Relaxed structures from a DFT study of Al on Si's site next to interstitial O in Si3N4 (P63/m)

They can include metastable forms and reference structures, such as a clean host or a free molecule. Learned potentials proposed many of the starting structures, and made any amorphous part.

A periodic cell (AlN96OSi71, charge +1, net moment 2 μB), relaxed in HSE06:
169
Lattice="0 -13.1593 0 11.3963 -6.5797 0 -3.7988 6.5797 11.6104" pbc="T T T"
N 8.939 -11.054 0.582
N 8.606 -15.356 0.716
Si 5.407 -14.671 0.726
Si 10 -14.37 0.658
Si 2.448 -14.294 0.728
N 5.214 -12.949 0.72
N 1.374 -11.186 0.734
Si -0.212 -10.5 0.734
Si 7.355 -10.451 0.685
N 0.001 -8.769 0.743
N 4.808 -8.745 0.721
N 7.57 -8.74 0.726
Si 1.599 -8.109 0.726
Si 9.167 -8.105 0.718
Si 6.197 -7.71 0.722
N 1.405 -6.38 0.734
N 9.01 -6.378 0.73
N 5.189 -4.597 0.716
Si 3.615 -3.895 0.717
N 3.813 -2.185 0.727
N 1.028 -2.138 0.725
Al 9.708 -11.53 2.126
N 10.38 -17.572 2.182
Si 7.812 -15.845 2.187
N 6.235 -15.134 2.18
N 9.875 -13.468 2.217
N 2.407 -13.358 2.181
Si 5.189 -12.003 2.173
Si 2.218 -11.637 2.181
N 3.805 -10.966 2.174
N 6.574 -10.955 2.169
Si 4.018 -9.257 2.172
N 2.43 -8.553 2.176
N 10.011 -8.567 2.18
N 6.164 -6.77 2.175
Si 1.477 -5.445 2.173
Si 8.977 -5.431 2.178
Si 6.01 -5.05 2.173
N 2.837 -4.415 2.175
N 7.602 -4.394 2.178
N 0.089 -4.349 2.159
Si 0.233 -2.58 2.176
O 8.519 -13.011 2.401
Si 5.406 -14.672 3.63
N 5.211 -12.951 3.627
N 1.378 -11.202 3.63
Si -0.205 -10.517 3.635
Si 7.319 -10.441 3.646
N 0.024 -8.797 3.641
N 4.816 -8.755 3.626
N 7.582 -8.746 3.626
Si 1.606 -8.113 3.63
Si 9.175 -8.092 3.632
Si 6.199 -7.713 3.622
N 1.399 -6.382 3.615
N 9.012 -6.375 3.632
N 5.189 -4.598 3.63
Si 3.614 -3.896 3.633
N 3.812 -2.186 3.63
N 1.026 -2.144 3.633
Si 2.447 -1.137 3.635
N 8.639 -15.413 3.657
Si 10.024 -14.411 3.714
N 8.932 -11.107 3.729
N -0.007 -4.386 4.993
Si 5.162 -12.01 5.084
Si 2.206 -11.64 5.086
N 3.79 -10.966 5.078
N 6.545 -10.971 5.095
Si 4.014 -9.256 5.08
N 2.432 -8.542 5.081
N -1.414 -6.797 5.095
N 6.179 -6.784 5.077
Si 1.39 -5.429 5.067
Si 8.979 -5.434 5.088
Si -1.604 -5.075 5.12
Si 6.008 -5.065 5.079
N 2.78 -4.404 5.066
N 7.597 -4.403 5.106
Si 0.208 -2.654 5.074
Si 7.803 -2.695 5.102
N -1.383 -1.977 5.079
N 6.233 -1.967 5.084
N 2.399 -0.202 5.086
N -1.014 2.161 5.086
N 8.616 -15.344 6.547
N 5.201 -12.957 6.534
N 1.37 -11.189 6.532
Si -0.213 -10.491 6.537
Si 7.375 -10.49 6.54
N -0.004 -8.774 6.533
N 4.816 -8.755 6.529
N 7.595 -8.778 6.529
Si 1.587 -8.098 6.529
Si 9.181 -8.102 6.537
Si 6.216 -7.737 6.523
N 1.393 -6.37 6.516
N 9.004 -6.381 6.539
N 5.169 -4.609 6.519
Si 3.586 -3.907 6.525
N 1.014 -2.178 6.524
N 3.798 -2.196 6.528
Si 5.39 -1.52 6.533
Si 2.422 -1.154 6.533
N 8.965 -11.199 6.557
Si -1.385 -7.741 6.561
Si 5.171 -12.006 7.984
N 3.794 -10.965 7.979
N 6.573 -10.986 7.99
Si 4.006 -9.252 7.976
N 2.424 -8.541 7.978
N -1.413 -6.785 7.999
N 6.192 -6.786 7.969
Si 1.375 -5.426 7.974
Si -1.597 -5.063 8.004
Si 6.002 -5.065 7.963
N -0.007 -4.386 7.956
N 2.773 -4.406 7.968
N 7.595 -4.39 8.014
Si 0.207 -2.67 7.98
Si 7.804 -2.674 7.997
N -1.379 -1.969 7.986
N 6.225 -1.967 7.984
N 2.386 -0.205 7.98
Si -2.42 1.151 7.988
Si 2.206 1.519 7.981
N -1.022 2.171 7.986
Si 7.379 -10.485 9.439
N -0.002 -8.774 9.437
N 4.814 -8.753 9.428
N 7.591 -8.769 9.44
Si 1.588 -8.096 9.43
Si -1.377 -7.734 9.447
Si 6.211 -7.73 9.416
N 1.396 -6.374 9.424
N -2.433 -4.606 9.445
N 5.166 -4.612 9.394
Si 3.579 -3.904 9.419
N 1.013 -2.171 9.428
N 3.797 -2.191 9.431
Si -2.214 -1.519 9.436
Si 5.385 -1.514 9.431
Si 2.416 -1.152 9.432
N -2.399 0.209 9.445
N 5.202 0.207 9.435
N 1.372 1.975 9.429
Si -0.21 2.672 9.433
N -2.779 4.4 9.446
Si 5.179 -12.01 10.887
N 3.801 -10.972 10.876
N 6.578 -10.983 10.893
Si 3.999 -9.262 10.87
N 2.427 -8.545 10.879
N -1.401 -6.777 10.889
N 6.18 -6.777 10.876
Si 1.366 -5.424 10.874
Si -1.596 -5.055 10.891
Si 5.975 -5.04 10.855
N -0.012 -4.384 10.879
N 2.738 -4.38 10.856
Si 0.212 -2.673 10.88
Si 7.804 -2.646 10.896
N -1.376 -1.968 10.885
N 6.228 -1.948 10.882
N 2.375 -0.197 10.877
Si -2.406 1.154 10.893
Si 2.211 1.522 10.874
N -1.013 2.175 10.892
N 7.599 -4.38 10.972

A periodic cell (AlN96OSi71, net moment 1 μB), relaxed in HSE06:
169
Lattice="0 -13.1593 0 11.3963 -6.5797 0 -3.7988 6.5797 11.6104" pbc="T T T"
Si 10.026 -14.401 0.642
N 8.936 -11.117 0.625
N 8.64 -15.41 0.699
Si 5.4 -14.675 0.724
N 5.214 -12.951 0.727
N 1.376 -11.204 0.737
Si -0.205 -10.512 0.729
Si 7.337 -10.452 0.707
N 0.025 -8.794 0.715
N 4.815 -8.752 0.724
N 7.586 -8.75 0.723
Si 1.607 -8.095 0.722
Si 9.186 -8.103 0.731
Si 6.206 -7.718 0.724
N 1.394 -6.377 0.731
N 9.013 -6.379 0.729
N 5.186 -4.599 0.713
Si 3.603 -3.903 0.721
N 3.809 -2.189 0.723
N 1.022 -2.142 0.72
Si 2.433 -1.145 0.729
O 8.525 -13.003 1.94
N 9.865 -13.456 2.136
N 10.379 -17.569 2.18
Si 7.813 -15.845 2.167
N 6.234 -15.135 2.173
N 2.408 -13.361 2.183
Si 5.192 -12 2.18
Si 2.218 -11.642 2.185
Al 9.778 -11.474 2.223
N 3.804 -10.966 2.18
N 6.575 -10.955 2.183
Si 4.013 -9.253 2.177
N 10.019 -8.577 2.178
N 2.427 -8.548 2.176
N 6.169 -6.772 2.171
Si 1.406 -5.4 2.175
Si 8.979 -5.435 2.18
Si 6.007 -5.051 2.171
N 2.834 -4.424 2.173
N 7.602 -4.395 2.177
N 0.096 -4.343 2.177
Si 0.242 -2.66 2.182
N 8.607 -15.351 3.638
Si 5.4 -14.674 3.626
N 5.217 -12.95 3.631
N 1.372 -11.188 3.63
Si -0.211 -10.492 3.626
N -0.001 -8.763 3.612
N 4.808 -8.743 3.626
N 7.576 -8.745 3.627
Si 1.597 -8.087 3.625
Si 9.181 -8.113 3.634
Si 6.204 -7.716 3.622
N 1.394 -6.371 3.621
N 9.013 -6.381 3.628
N 5.186 -4.596 3.626
Si 3.602 -3.902 3.626
N 3.809 -2.187 3.63
N 1.023 -2.141 3.64
Si 2.432 -1.144 3.637
Si 10.001 -14.356 3.696
Si 7.37 -10.461 3.666
N 8.947 -11.069 3.773
Si 5.166 -12.003 5.087
Si 2.202 -11.637 5.084
N 3.787 -10.963 5.078
N 6.538 -10.96 5.106
Si 4.007 -9.251 5.075
N 2.42 -8.548 5.077
N -1.42 -6.775 5.094
N 6.179 -6.777 5.075
Si 1.37 -5.419 5.075
Si 8.979 -5.432 5.079
Si 6.008 -5.057 5.074
Si -1.607 -5.028 5.12
N -0.001 -4.378 5.104
N 2.78 -4.407 5.068
N 7.601 -4.392 5.085
Si 0.212 -2.663 5.082
Si 7.799 -2.681 5.093
N 6.225 -1.968 5.083
N -1.366 -1.949 5.088
N 2.402 -0.197 5.088
N -1.02 2.179 5.078
N 8.614 -15.333 6.538
N 5.201 -12.957 6.535
N 1.364 -11.19 6.533
Si -0.218 -10.485 6.534
Si 7.378 -10.487 6.545
N -0.006 -8.77 6.527
N 7.596 -8.772 6.532
N 4.811 -8.748 6.524
Si 1.586 -8.096 6.528
Si 9.188 -8.097 6.533
Si -1.385 -7.727 6.548
Si 6.217 -7.734 6.517
N 1.402 -6.374 6.526
N 9.003 -6.373 6.533
N 5.168 -4.605 6.517
Si 3.581 -3.907 6.522
N 1.019 -2.169 6.536
N 3.796 -2.194 6.531
Si 5.385 -1.52 6.533
Si 2.42 -1.151 6.534
N 8.958 -11.195 6.581
Si 5.172 -12.009 7.986
N 3.793 -10.968 7.976
N 6.568 -10.984 7.996
Si 4.006 -9.255 7.971
N 2.422 -8.55 7.977
N -1.405 -6.785 7.997
N 6.189 -6.784 7.965
Si 1.372 -5.428 7.979
Si -1.594 -5.061 8.009
Si 6.002 -5.06 7.96
N -0.004 -4.387 7.995
N 2.772 -4.408 7.971
N 7.592 -4.386 7.98
Si 0.21 -2.673 7.982
Si 7.806 -2.673 7.989
N -1.374 -1.967 7.985
N 6.222 -1.972 7.984
N 2.391 -0.203 7.985
Si -2.426 1.153 7.983
Si 2.203 1.519 7.98
N -1.026 2.175 7.983
Si 7.382 -10.491 9.44
N 0 -8.777 9.435
N 4.816 -8.759 9.42
N 7.594 -8.774 9.434
Si 1.59 -8.102 9.431
Si -1.377 -7.736 9.443
Si 6.214 -7.737 9.406
N 1.405 -6.379 9.43
N 5.159 -4.623 9.402
Si 3.576 -3.911 9.422
N 1.018 -2.174 9.432
N 3.795 -2.198 9.431
Si -2.209 -1.518 9.433
Si 5.385 -1.526 9.434
Si 2.418 -1.155 9.432
N -2.397 0.205 9.436
N 5.205 0.197 9.435
N 1.367 1.969 9.429
Si -0.217 2.67 9.434
N -2.782 4.408 9.439
N -2.431 -4.612 9.454
Si 6.002 -5.064 10.843
Si 5.179 -12.017 10.886
N 3.798 -10.983 10.865
N 6.581 -10.997 10.89
Si 4.005 -9.274 10.865
N 2.433 -8.549 10.88
N -1.392 -6.781 10.887
N 6.184 -6.794 10.867
Si 1.366 -5.43 10.881
Si -1.591 -5.063 10.895
N -0.008 -4.386 10.891
N 2.745 -4.389 10.867
N 7.59 -4.387 10.875
Si 0.214 -2.675 10.882
Si 7.81 -2.67 10.892
N -1.367 -1.964 10.881
N 6.219 -1.978 10.888
N 2.381 -0.204 10.879
Si -2.426 1.153 10.89
Si 2.207 1.516 10.874
N -1.021 2.172 10.889

A periodic cell (AlN96OSi71, charge -1), relaxed in HSE06:
169
Lattice="0 -13.1593 0 11.3963 -6.5797 0 -3.7988 6.5797 11.6104" pbc="T T T"
N 8.969 -11.009 0.583
N 8.641 -15.405 0.698
Si 5.398 -14.674 0.728
Si 10.022 -14.38 0.663
N 5.218 -12.95 0.725
N 1.379 -11.205 0.736
Si -0.204 -10.508 0.729
Si 7.383 -10.451 0.694
N 0.023 -8.795 0.706
N 4.807 -8.743 0.724
N 7.572 -8.731 0.721
Si 1.601 -8.096 0.723
Si 9.182 -8.109 0.726
Si 6.2 -7.709 0.726
N 1.399 -6.378 0.728
N 8.999 -6.374 0.726
N 5.179 -4.594 0.715
Si 3.59 -3.905 0.725
N 1.02 -2.166 0.726
N 3.805 -2.189 0.724
Si 2.42 -1.157 0.73
N 10.386 -17.578 2.18
Si 7.823 -15.816 2.177
N 6.225 -15.143 2.177
N 9.95 -13.523 2.177
N 2.402 -13.368 2.181
O 8.534 -13.093 2.178
Si 5.214 -11.995 2.177
Si 2.225 -11.648 2.182
Al 9.664 -11.595 2.178
N 3.812 -10.97 2.178
N 6.592 -10.949 2.176
Si 4.013 -9.255 2.175
N 2.426 -8.554 2.177
N 10.028 -8.533 2.177
N 6.157 -6.759 2.173
Si 1.362 -5.4 2.176
Si 8.972 -5.429 2.178
Si 6.009 -5.037 2.172
N 0.027 -4.378 2.179
N 2.806 -4.421 2.174
N 7.601 -4.379 2.174
Si 0.209 -2.699 2.179
Si 5.398 -14.674 3.626
N 5.217 -12.949 3.628
N 1.379 -11.205 3.628
Si -0.205 -10.508 3.631
N 0.023 -8.795 3.649
N 4.807 -8.743 3.626
N 7.572 -8.731 3.628
Si 1.601 -8.095 3.63
Si 9.183 -8.11 3.628
Si 6.201 -7.71 3.62
N 1.399 -6.378 3.625
N 9 -6.375 3.629
N 5.179 -4.594 3.627
Si 3.59 -3.904 3.623
N 1.02 -2.166 3.633
N 3.805 -2.189 3.631
Si 2.42 -1.156 3.632
N 8.641 -15.406 3.655
Si 10.021 -14.38 3.691
Si 7.383 -10.451 3.659
N 8.97 -11.009 3.773
Si 5.173 -12.002 5.081
Si 2.207 -11.644 5.082
N 3.79 -10.966 5.079
N 6.542 -10.956 5.1
Si 4.012 -9.253 5.078
N 2.43 -8.547 5.084
N -1.418 -6.78 5.088
N 6.17 -6.777 5.079
Si 1.369 -5.424 5.075
Si 8.974 -5.435 5.08
Si 6.002 -5.057 5.075
Si -1.606 -5.029 5.1
N 0.003 -4.383 5.115
N 2.78 -4.41 5.071
N 7.593 -4.399 5.094
Si 0.21 -2.669 5.079
Si 7.806 -2.69 5.092
N 6.23 -1.968 5.081
N -1.359 -1.935 5.088
N 2.396 -0.205 5.085
N -1.015 2.159 5.084
N 8.617 -15.337 6.539
N 5.203 -12.955 6.531
N 1.368 -11.19 6.531
Si -0.217 -10.487 6.533
Si 7.384 -10.489 6.538
N -0.006 -8.772 6.535
N 4.816 -8.751 6.528
N 7.6 -8.773 6.53
Si 1.587 -8.098 6.531
Si 9.191 -8.097 6.531
Si -1.385 -7.725 6.542
Si 6.22 -7.735 6.521
N 1.406 -6.376 6.53
N 8.998 -6.375 6.537
N 5.165 -4.605 6.519
Si 3.581 -3.907 6.522
N 1.02 -2.172 6.535
N 3.799 -2.193 6.53
Si 5.39 -1.519 6.53
Si 2.42 -1.154 6.533
N 8.962 -11.199 6.574
Si 5.173 -12.005 7.982
N 3.794 -10.964 7.973
N 6.571 -10.983 7.991
Si 4.009 -9.251 7.975
N 2.424 -8.549 7.981
N -1.404 -6.785 7.996
N 6.191 -6.784 7.968
Si 1.375 -5.426 7.98
Si -1.594 -5.061 8.004
Si 6.002 -5.06 7.963
N -0.003 -4.387 7.998
N 2.772 -4.402 7.971
N 7.593 -4.386 7.975
Si 0.211 -2.673 7.982
Si 7.808 -2.673 7.989
N -1.373 -1.968 7.984
N 6.227 -1.963 7.981
N 2.39 -0.202 7.983
Si -2.428 1.153 7.984
Si 2.205 1.521 7.98
N -1.024 2.172 7.984
Si 7.382 -10.488 9.439
N 0.001 -8.775 9.436
N 4.816 -8.755 9.424
N 7.593 -8.771 9.432
Si 1.59 -8.099 9.435
Si -1.378 -7.736 9.441
Si 6.213 -7.725 9.422
N 1.407 -6.377 9.432
N 5.162 -4.618 9.393
Si 3.584 -3.907 9.424
N 1.018 -2.171 9.431
N 3.8 -2.191 9.429
Si -2.21 -1.519 9.433
Si 5.391 -1.515 9.434
Si 2.42 -1.153 9.434
N -2.393 0.203 9.434
N 5.197 0.206 9.429
N 1.368 1.974 9.426
Si -0.218 2.671 9.435
N -2.777 4.406 9.436
N -2.431 -4.612 9.451
Si 5.175 -12.014 10.886
N 3.794 -10.977 10.863
N 6.582 -10.999 10.888
Si 4.007 -9.269 10.871
N 2.43 -8.549 10.883
N -1.401 -6.786 10.889
N 6.179 -6.78 10.875
Si 1.375 -5.422 10.883
Si -1.591 -5.065 10.894
Si 5.991 -5.029 10.866
N -0.007 -4.387 10.89
N 2.743 -4.376 10.863
N 7.6 -4.383 10.854
Si 0.214 -2.674 10.883
Si 7.807 -2.67 10.891
N -1.368 -1.967 10.88
N 6.238 -1.934 10.877
N 2.37 -0.197 10.877
Si -2.43 1.155 10.888
Si 2.203 1.523 10.876
N -1.018 2.168 10.887

A periodic cell (AlN96OSi71, charge +1, net moment 2 μB), relaxed in DD-r2SCAN (24.8% exact exchange):
169
Lattice="0 -13.1054 0 11.3496 -6.5527 0 -3.7832 6.5527 11.5686" pbc="T T T"
N 8.909 -11.006 0.578
N 8.57 -15.298 0.713
Si 5.383 -14.61 0.724
Si 9.957 -14.316 0.658
N 5.193 -12.895 0.718
N 1.371 -11.144 0.733
Si -0.207 -10.459 0.731
Si 7.331 -10.409 0.681
N 0.002 -8.737 0.736
N 4.786 -8.713 0.719
N 7.538 -8.704 0.724
Si 1.59 -8.076 0.723
Si 9.128 -8.068 0.714
Si 6.169 -7.682 0.719
N 1.398 -6.352 0.73
N 8.972 -6.349 0.727
N 5.168 -4.58 0.714
Si 3.602 -3.881 0.713
N 3.796 -2.177 0.725
N 1.02 -2.137 0.723
Si 2.434 -1.136 0.725
Al 9.651 -11.517 2.114
N 10.341 -17.5 2.174
Si 7.778 -15.777 2.179
N 6.205 -15.075 2.172
N 9.855 -13.424 2.204
N 2.395 -13.308 2.173
Si 5.17 -11.955 2.165
Si 2.21 -11.593 2.173
N 3.791 -10.923 2.167
N 6.552 -10.912 2.162
Si 3.997 -9.22 2.164
N 2.417 -8.517 2.169
N 9.967 -8.526 2.173
N 6.138 -6.744 2.167
Si 1.478 -5.43 2.166
Si 8.942 -5.405 2.169
Si 5.986 -5.03 2.164
N 2.824 -4.395 2.167
N 7.57 -4.375 2.17
N 0.081 -4.335 2.161
Si 0.226 -2.561 2.169
O 8.485 -12.948 2.4
N 8.602 -15.351 3.643
Si 5.384 -14.611 3.616
N 5.19 -12.897 3.614
N 1.374 -11.157 3.617
Si -0.202 -10.474 3.622
Si 7.278 -10.39 3.633
N 0.022 -8.761 3.63
N 4.796 -8.724 3.613
N 7.552 -8.707 3.614
Si 1.597 -8.08 3.618
Si 9.136 -8.051 3.619
Si 6.17 -7.681 3.609
N 1.396 -6.355 3.604
N 8.974 -6.344 3.619
N 5.168 -4.582 3.617
Si 3.602 -3.881 3.62
N 3.796 -2.178 3.617
N 1.018 -2.139 3.621
Si 2.435 -1.136 3.622
Si 9.98 -14.35 3.694
N 8.902 -11.05 3.721
N -0.005 -4.368 4.974
N 2.77 -4.385 5.049
Si 5.141 -11.962 5.066
Si 2.198 -11.596 5.067
N 3.775 -10.922 5.059
N 6.523 -10.929 5.076
Si 3.994 -9.218 5.062
N 2.42 -8.507 5.063
N -1.411 -6.77 5.075
N 6.153 -6.759 5.06
Si 1.388 -5.406 5.05
Si 8.943 -5.408 5.07
Si -1.585 -5.06 5.115
Si 5.984 -5.046 5.061
N 7.565 -4.385 5.085
Si 7.769 -2.684 5.082
Si 0.204 -2.645 5.058
N -1.383 -1.975 5.058
N 6.205 -1.96 5.065
N 2.388 -0.204 5.068
N -1.008 2.153 5.068
N 8.578 -15.283 6.522
N 5.18 -12.903 6.51
N 8.932 -11.153 6.537
N 1.367 -11.144 6.508
Si -0.21 -10.449 6.513
Si 7.348 -10.448 6.518
N -0.005 -8.738 6.509
N 4.795 -8.722 6.505
N 7.563 -8.743 6.504
Si 1.579 -8.063 6.506
Si 9.141 -8.068 6.514
Si -1.383 -7.713 6.537
Si 6.188 -7.708 6.5
N 8.968 -6.354 6.513
N 1.387 -6.342 6.493
N 5.149 -4.592 6.495
Si 3.574 -3.892 6.503
N 1.007 -2.17 6.501
N 3.782 -2.187 6.504
Si 5.367 -1.513 6.509
Si 2.41 -1.152 6.51
N 3.778 -10.921 7.949
Si 3.987 -9.215 7.948
N 2.412 -8.506 7.949
N 6.167 -6.762 7.94
Si 1.371 -5.402 7.947
Si 5.979 -5.047 7.934
N -0.007 -4.37 7.93
N 2.763 -4.387 7.939
Si 5.151 -11.956 7.956
N 6.549 -10.942 7.961
N -1.408 -6.761 7.97
Si -1.588 -5.045 7.979
N 7.564 -4.373 7.978
Si 0.203 -2.66 7.952
Si 7.769 -2.665 7.967
N -1.376 -1.962 7.957
N 6.198 -1.959 7.955
N 2.376 -0.208 7.952
Si -2.41 1.147 7.958
Si 2.198 1.509 7.952
N -1.016 2.162 7.957
Si 7.351 -10.444 9.406
N -0.003 -8.739 9.403
N 4.792 -8.72 9.394
N 7.559 -8.734 9.405
Si 1.58 -8.062 9.396
Si -1.375 -7.707 9.412
Si 6.183 -7.701 9.384
N 1.39 -6.347 9.391
N -2.421 -4.59 9.413
N 5.148 -4.595 9.36
Si 3.568 -3.89 9.385
N 1.006 -2.165 9.394
N 3.782 -2.183 9.397
Si -2.207 -1.511 9.402
Si 5.363 -1.507 9.397
Si 2.404 -1.151 9.398
N -2.389 0.209 9.41
N 5.18 0.207 9.4
N 1.368 1.965 9.395
Si -0.208 2.66 9.398
N -2.77 4.379 9.411
Si 5.158 -11.959 10.847
N 3.784 -10.928 10.836
Si 3.98 -9.225 10.832
N 2.414 -8.51 10.84
N 6.154 -6.753 10.838
Si 1.363 -5.401 10.835
Si 5.957 -5.022 10.815
N -0.011 -4.368 10.841
N 2.73 -4.362 10.817
Si 0.207 -2.663 10.841
N -1.373 -1.96 10.845
N 6.201 -1.939 10.843
N 2.365 -0.2 10.838
Si 2.202 1.513 10.835
N 6.553 -10.939 10.854
N -1.397 -6.754 10.85
Si -1.588 -5.039 10.853
N 7.568 -4.364 10.928
Si 7.768 -2.642 10.854
Si -2.399 1.152 10.851
N -1.008 2.166 10.852

A periodic cell (AlN96OSi71, net moment 1 μB), relaxed in DD-r2SCAN (24.8% exact exchange):
169
Lattice="0 -13.1054 0 11.3496 -6.5527 0 -3.7832 6.5527 11.5686" pbc="T T T"
Si 9.984 -14.344 0.639
N 8.9 -11.082 0.627
N 8.603 -15.348 0.697
Si 5.378 -14.613 0.721
N 5.194 -12.896 0.724
N 1.374 -11.159 0.734
Si -0.2 -10.469 0.726
Si 7.311 -10.412 0.706
N 0.025 -8.757 0.714
N 4.794 -8.718 0.721
N 7.557 -8.716 0.721
Si 1.6 -8.059 0.72
Si 9.149 -8.068 0.728
Si 6.181 -7.69 0.721
N 8.976 -6.351 0.726
N 1.39 -6.349 0.729
N 5.168 -4.582 0.711
Si 3.592 -3.888 0.718
N 3.794 -2.18 0.72
N 1.017 -2.135 0.717
Si 2.422 -1.143 0.726
O 8.482 -12.949 1.932
N 9.826 -13.401 2.128
N 10.339 -17.496 2.172
Si 7.779 -15.781 2.159
N 6.207 -15.073 2.165
N 2.4 -13.308 2.175
Si 5.173 -11.949 2.173
Si 2.211 -11.597 2.177
Al 9.743 -11.434 2.217
N 3.79 -10.921 2.172
N 6.551 -10.909 2.176
Si 3.995 -9.215 2.169
N 2.416 -8.513 2.169
N 9.977 -8.538 2.171
N 6.146 -6.747 2.163
Si 1.403 -5.376 2.168
Si 8.945 -5.411 2.172
Si 5.984 -5.034 2.163
N 2.825 -4.405 2.165
N 7.572 -4.378 2.169
N 0.097 -4.325 2.17
Si 0.239 -2.648 2.174
N 8.57 -15.288 3.624
Si 5.378 -14.612 3.613
N 5.197 -12.895 3.618
N 1.369 -11.143 3.617
Si -0.206 -10.449 3.613
N -0.002 -8.726 3.598
N 4.787 -8.708 3.614
N 7.547 -8.709 3.615
Si 1.59 -8.052 3.612
Si 9.144 -8.077 3.621
Si 6.179 -7.688 3.609
N 8.977 -6.352 3.615
N 1.389 -6.342 3.608
N 5.168 -4.58 3.614
Si 3.591 -3.887 3.613
N 3.794 -2.179 3.617
N 1.018 -2.134 3.628
Si 2.422 -1.142 3.624
Si 9.957 -14.298 3.681
Si 7.345 -10.419 3.653
N 8.913 -11.028 3.759
Si 5.148 -11.952 5.069
Si 2.196 -11.592 5.066
N 3.773 -10.918 5.06
N 6.516 -10.914 5.088
Si 3.988 -9.213 5.057
N 2.408 -8.512 5.058
N -1.413 -6.75 5.075
N 6.156 -6.752 5.057
Si 1.367 -5.395 5.057
Si 8.945 -5.408 5.061
Si -1.598 -5.011 5.101
Si 5.986 -5.039 5.056
N 0 -4.361 5.086
N 2.772 -4.388 5.05
N 7.57 -4.374 5.066
Si 0.209 -2.652 5.064
Si 7.765 -2.67 5.074
N 6.198 -1.959 5.065
N -1.362 -1.941 5.069
N 2.393 -0.199 5.069
N -1.013 2.172 5.059
N 8.577 -15.271 6.514
N 5.181 -12.902 6.512
N 1.361 -11.146 6.509
Si -0.213 -10.442 6.51
Si 7.351 -10.445 6.522
N -0.006 -8.734 6.504
N 4.79 -8.713 6.501
N 7.566 -8.736 6.508
Si 1.579 -8.06 6.504
Si 9.15 -8.062 6.509
Si -1.38 -7.698 6.524
Si 6.191 -7.705 6.494
N 1.397 -6.346 6.502
N 8.967 -6.345 6.51
N 5.15 -4.587 6.495
Si 3.57 -3.892 6.499
N 1.014 -2.162 6.512
N 3.781 -2.185 6.507
Si 5.363 -1.512 6.51
Si 2.409 -1.149 6.511
N 8.925 -11.15 6.557
N 3.778 -10.924 7.948
Si 3.988 -9.217 7.942
N 2.411 -8.514 7.948
N 6.165 -6.759 7.937
Si 5.98 -5.042 7.933
N 2.764 -4.389 7.942
Si 5.154 -11.958 7.957
N 6.544 -10.938 7.967
N -1.398 -6.76 7.968
Si 1.37 -5.404 7.95
Si -1.585 -5.043 7.98
N -0.003 -4.369 7.967
N 7.562 -4.369 7.952
Si 0.207 -2.661 7.954
Si 7.773 -2.662 7.96
N -1.369 -1.958 7.956
N 6.196 -1.963 7.955
N 2.383 -0.205 7.956
Si -2.413 1.15 7.955
Si 2.196 1.509 7.952
N -1.019 2.168 7.955
Si 7.356 -10.449 9.406
N 0.001 -8.742 9.401
N 4.795 -8.725 9.386
N 7.565 -8.739 9.4
Si 1.584 -8.066 9.397
Si -1.372 -7.706 9.409
Si 6.188 -7.708 9.372
N 1.4 -6.351 9.397
N -2.418 -4.594 9.42
N 5.141 -4.606 9.37
Si 3.566 -3.896 9.389
N 1.012 -2.166 9.398
N 3.781 -2.189 9.397
Si -2.2 -1.51 9.399
Si 5.363 -1.518 9.401
Si 2.407 -1.153 9.398
N -2.387 0.206 9.402
N 5.185 0.198 9.401
N 1.364 1.959 9.395
Si -0.212 2.658 9.4
N -2.771 4.388 9.405
Si 5.161 -11.965 10.846
N 3.783 -10.938 10.827
Si 3.987 -9.236 10.826
N 2.422 -8.513 10.841
N -1.385 -6.756 10.848
N 6.159 -6.771 10.828
Si 1.363 -5.406 10.842
Si 5.98 -5.048 10.805
N 2.738 -4.37 10.829
N 7.56 -4.369 10.837
Si 0.211 -2.663 10.843
N -1.363 -1.956 10.843
N 6.192 -1.969 10.849
N 2.373 -0.207 10.84
Si 2.2 1.506 10.836
N -1.014 2.164 10.85
N 6.557 -10.95 10.851
Si -1.582 -5.045 10.856
N -0.006 -4.368 10.851
Si 7.776 -2.659 10.853
Si -2.413 1.151 10.85
